SrTi2Si2 (P4mm)

SrTi2Si2 was derived from CaSc2Si2 (P4mm; itself a randomly generated crystal) by replacing Ca by Sr, then replacing Sc by Ti.

Method
PBE: plane-wave DFT (VASP), gave the structure
PET-OMat-S: machine-learned potential, relaxed for itself

Computing times, on virtual CPUs of a shared server
Method | k-points | One run
PBE (VASP) | 8×8×5 | 2.8 min on 1 CPU
PET-OMat-S | n/a | under 1 s on 1 CPU
One run is the wall time to compute the 5-atom cell from scratch, at fixed geometry with those k-points, plus any analysis of its bands, orbitals and charges, which differs between methods.

A machine-learned potential finds that this structure, once disturbed, distorts and gains at least 247 meV per atom.

Structure
The crystal is tetragonal (P4mm). Its primitive cell in JSON:
{"lattice_angstrom": [[4.4472, 0.0, 0.0], [0.0, 4.4472, 0.0], [0.0, 0.0, 6.897]], "species": ["Si", "Si", "Sr", "Ti", "Ti"], "fractional": [[0.0, 0.0, 0.2495], [0.5, 0.5, 0.8991], [0.5, 0.5, 0.4522], [0.0, 0.5, 0.0575], [0.5, 0.0, 0.0575]]}

Properties
Property | Method and value
Formation energy (eV/atom) | PBE gives −0.183, PET-OMat-S gives −0.180
Volume per atom (Å³) | PBE gives 27.28, PET-OMat-S gives 27.39

It has no band gap in PBE.

Stability
At 0 K, PET-OMat-S finds it unstable against strain.